Relaxed structures: Fm-3m LiCl(100) on I41/a BaWO4(101)

6 cells of LiCl(100) on 2 of BaWO4(101), with [01-1] along [11-1]; the film is strained by +4.1% and −4.4% in the plane and +0.3% along its normal. The learned potential PET-MAD placed the film on the substrate, for up to three pairs of terminations. DFT then relaxed up to 6 Å on each side of the interface, with the rest of the substrate held and the rest of the film rigid, and the same atoms of each slab alone.

The interface (16 Ba, 48 Cl, 48 Li, 64 O and 16 W atoms), relaxed in r2SCAN+rVV10:
192
Lattice="-2.8045 6.8779 0 -8.4136 -6.8779 0 0 0 53.76" pbc="T T F"
O -6.673 -0.281 7.062
O -1.065 -0.281 7.062
Ba -8.337 1.78 7.177
Ba -2.728 1.78 7.177
O -4.987 -2.6 7.398
O -2.182 4.278 7.398
O -7.749 -3.771 7.957
O -4.944 3.107 7.957
W -5.565 -1.112 8.166
W -2.76 5.766 8.166
O -9.776 -0.011 8.432
O -4.167 -0.011 8.432
O -6.947 1.68 9.369
O -1.338 1.68 9.369
W -8.416 -4.022 9.571
W -5.611 2.856 9.571
O -6.338 -1.468 9.746
O -3.533 5.41 9.746
O -9.113 -2.562 10.324
O -3.504 -2.562 10.324
O -7.107 -4.632 10.621
O -4.302 2.246 10.621
Ba -8.409 -0.021 10.841
Ba -2.8 -0.021 10.841
Ba -5.609 -2.851 12.125
Ba -2.804 4.027 12.125
O -6.904 1.781 12.343
O -1.295 1.781 12.343
O -10.501 -0.281 12.63
O -4.892 -0.281 12.63
O -7.697 -1.322 13.095
O -2.088 -1.322 13.095
W -8.414 -5.718 13.405
W -5.609 1.16 13.405
O -7.118 -4.513 13.652
O -4.314 2.365 13.652
O -9.709 -2.912 14.438
O -4.1 -2.912 14.438
W -8.414 -1.707 14.685
W -2.804 -1.707 14.685
O -6.326 0.775 14.995
O -0.717 0.775 14.995
O -9.13 -0.266 15.46
O -3.521 -0.266 15.46
O -7.118 -2.328 15.748
O -4.314 4.55 15.748
Ba -5.609 -4.574 15.966
Ba -2.804 2.304 15.966
Ba -5.609 -0.564 17.246
Ba -2.804 6.314 17.246
O -9.709 -2.81 17.464
O -4.1 -2.81 17.464
O -7.697 -4.872 17.751
O -4.892 2.006 17.751
O -7.697 0.965 18.216
O -2.088 0.965 18.216
W -8.414 -3.431 18.526
W -5.609 3.447 18.526
O -7.118 -2.225 18.773
O -4.314 4.652 18.773
O -9.709 -0.625 19.56
O -4.1 -0.625 19.56
W -8.414 0.58 19.807
W -2.804 0.58 19.807
O -9.13 -3.816 20.117
O -6.326 3.062 20.117
O -6.326 -4.857 20.582
O -3.521 2.021 20.582
O -7.118 -0.041 20.869
O -1.509 -0.041 20.869
Ba -5.609 -2.287 21.087
Ba -2.804 4.591 21.087
Ba -8.394 -5.117 22.388
Ba -5.593 1.758 22.399
O -9.79 -0.51 22.48
O -4.925 4.3 22.822
O -7.678 -2.531 22.868
O -4.204 -0.579 22.878
O -2.092 3.141 23.272
W -8.491 -1.093 23.56
W -2.738 -1.166 23.735
O -4.769 -3.762 23.823
O -7.237 0.161 23.806
O -1.498 0.115 23.869
O -7.057 -5.22 24.829
O -4.144 1.751 24.821
W -2.816 2.954 24.898
O -9.177 -1.444 25.136
W -5.583 -4.331 25.302
O -3.278 -1.479 25.385
O -3.507 4.494 25.382
Ba -5.581 -0.35 25.771
O -1.589 2.443 26.095
Ba -0.195 0.001 26.206
O -6.05 -2.919 26.291
O -7.392 1.506 26.362
Li -9.658 -3.67 27.841
Li -6.226 -2.861 28.265
Li -7.539 1.129 28.303
Cl -8.358 -1.577 28.4
Cl -7.116 -5.167 28.595
Cl -3.333 4.55 28.71
Cl -5.266 -0.125 28.792
Cl -2.093 0.972 28.77
Cl -6.6 3.319 28.834
Li -2.914 -1.319 29.022
Li -4.31 2.179 29.015
Li -10.211 -0.579 29.331
Cl -6.148 -2.558 31.34
Li -5.293 -0.22 31.345
Cl -7.599 0.864 31.329
Li -1.948 0.986 31.297
Li -6.689 3.206 31.321
Li -7.127 -4.793 31.359
Cl -9.432 -3.624 31.376
Cl -2.901 -1.33 31.407
Cl -4.314 2.11 31.395
Li -3.317 4.354 31.416
Li -8.294 -1.493 31.497
Cl -10.854 -0.214 31.467
Cl -7.099 -4.808 33.928
Li -9.436 -3.662 33.928
Li -6.165 -2.515 33.928
Cl -8.502 -1.369 33.928
Li -2.892 -1.369 33.928
Li -10.839 -0.223 33.928
Cl -5.23 -0.223 33.928
Li -7.567 0.924 33.928
Cl -1.958 0.924 33.928
Li -4.295 2.07 33.928
Cl -6.632 3.216 33.928
Cl -3.36 4.362 33.928
Li -7.099 -4.808 36.477
Cl -9.436 -3.662 36.477
Cl -6.165 -2.515 36.477
Li -8.502 -1.369 36.477
Cl -2.892 -1.369 36.477
Cl -10.839 -0.223 36.477
Li -5.23 -0.223 36.477
Cl -7.567 0.924 36.477
Li -1.958 0.924 36.477
Cl -4.295 2.07 36.477
Li -6.632 3.216 36.477
Li -3.36 4.362 36.477
Cl -7.099 -4.808 39.026
Li -9.436 -3.662 39.026
Li -6.165 -2.515 39.026
Cl -8.502 -1.369 39.026
Li -2.892 -1.369 39.026
Li -10.839 -0.223 39.026
Cl -5.23 -0.223 39.026
Li -7.567 0.924 39.026
Cl -1.958 0.924 39.026
Li -4.295 2.07 39.026
Cl -6.632 3.216 39.026
Cl -3.36 4.362 39.026
Li -7.099 -4.808 41.574
Cl -9.436 -3.662 41.574
Cl -6.165 -2.515 41.574
Li -8.502 -1.369 41.574
Cl -2.892 -1.369 41.574
Cl -10.839 -0.223 41.574
Li -5.23 -0.223 41.574
Cl -7.567 0.924 41.574
Li -1.958 0.924 41.574
Cl -4.295 2.07 41.574
Li -6.632 3.216 41.574
Li -3.36 4.362 41.574
Cl -7.099 -4.81 44.096
Cl -8.502 -1.371 44.096
Cl -5.23 -0.225 44.096
Cl -1.958 0.921 44.096
Cl -6.632 3.214 44.096
Cl -3.36 4.36 44.096
Li -9.425 -3.661 44.16
Li -6.153 -2.515 44.16
Li -2.881 -1.369 44.16
Li -10.827 -0.222 44.16
Li -7.555 0.924 44.16
Li -4.283 2.071 44.16
Li -7.096 -4.809 46.525
Li -8.498 -1.37 46.525
Li -5.226 -0.223 46.525
Li -1.954 0.923 46.525
Li -6.628 3.216 46.525
Li -3.357 4.362 46.525
Cl -9.434 -3.665 46.706
Cl -6.162 -2.519 46.706
Cl -2.89 -1.372 46.706
Cl -10.836 -0.226 46.706
Cl -7.564 0.92 46.706
Cl -4.292 2.067 46.706

The strained slab of Fm-3m LiCl(100) alone (48 Cl and 48 Li atoms), relaxed in r2SCAN+rVV10:
96
Lattice="-2.8045 6.8779 0 -8.4136 -6.8779 0 0 0 32" pbc="T T F"
Cl -7.103 -4.802 7.045
Cl -8.511 -1.361 7.049
Cl -5.233 -0.221 7.047
Cl -1.96 0.923 7.047
Cl -6.633 3.222 7.047
Cl -3.36 4.361 7.048
Li -9.433 -3.664 7.234
Li -6.151 -2.517 7.232
Li -2.886 -1.37 7.237
Li -10.814 -0.233 7.231
Li -7.559 0.931 7.235
Li -4.282 2.065 7.238
Li -7.101 -4.801 9.581
Li -8.504 -1.362 9.581
Li -5.229 -0.22 9.583
Li -1.951 0.927 9.583
Li -6.627 3.219 9.579
Li -3.36 4.368 9.58
Cl -9.438 -3.655 9.652
Cl -6.169 -2.51 9.655
Cl -2.894 -1.365 9.656
Cl -10.844 -0.216 9.657
Cl -7.571 0.931 9.656
Cl -4.297 2.073 9.656
Cl -7.103 -4.801 12.178
Li -9.44 -3.655 12.178
Li -6.168 -2.508 12.178
Cl -8.505 -1.362 12.178
Li -2.896 -1.362 12.178
Li -10.842 -0.216 12.178
Cl -5.233 -0.216 12.178
Li -7.57 0.931 12.178
Cl -1.961 0.931 12.178
Li -4.298 2.077 12.178
Cl -6.636 3.223 12.178
Cl -3.364 4.37 12.178
Li -7.103 -4.801 14.727
Cl -9.44 -3.655 14.727
Cl -6.168 -2.508 14.727
Li -8.505 -1.362 14.727
Cl -2.896 -1.362 14.727
Cl -10.842 -0.216 14.727
Li -5.233 -0.216 14.727
Cl -7.57 0.931 14.727
Li -1.961 0.931 14.727
Cl -4.298 2.077 14.727
Li -6.636 3.223 14.727
Li -3.364 4.37 14.727
Cl -7.103 -4.801 17.275
Li -9.44 -3.655 17.275
Li -6.168 -2.508 17.275
Cl -8.505 -1.362 17.275
Li -2.896 -1.362 17.275
Li -10.842 -0.216 17.275
Cl -5.233 -0.216 17.275
Li -7.57 0.931 17.275
Cl -1.961 0.931 17.275
Li -4.298 2.077 17.275
Cl -6.636 3.223 17.275
Cl -3.364 4.37 17.275
Li -7.103 -4.801 19.824
Cl -9.44 -3.655 19.824
Cl -6.168 -2.508 19.824
Li -8.505 -1.362 19.824
Cl -2.896 -1.362 19.824
Cl -10.842 -0.216 19.824
Li -5.233 -0.216 19.824
Cl -7.57 0.931 19.824
Li -1.961 0.931 19.824
Cl -4.298 2.077 19.824
Li -6.636 3.223 19.824
Li -3.364 4.37 19.824
Cl -7.103 -4.803 22.345
Cl -8.505 -1.364 22.345
Cl -5.233 -0.218 22.345
Cl -1.961 0.929 22.345
Cl -6.636 3.221 22.345
Cl -3.364 4.368 22.345
Li -9.428 -3.654 22.41
Li -6.157 -2.508 22.41
Li -2.885 -1.361 22.41
Li -10.831 -0.215 22.41
Li -7.559 0.931 22.41
Li -4.287 2.078 22.41
Li -7.099 -4.801 24.775
Li -8.502 -1.363 24.775
Li -5.23 -0.216 24.775
Li -1.958 0.93 24.775
Li -6.632 3.223 24.775
Li -3.36 4.369 24.775
Cl -9.437 -3.658 24.955
Cl -6.165 -2.512 24.955
Cl -2.893 -1.365 24.955
Cl -10.84 -0.219 24.955
Cl -7.568 0.928 24.955
Cl -4.296 2.074 24.955
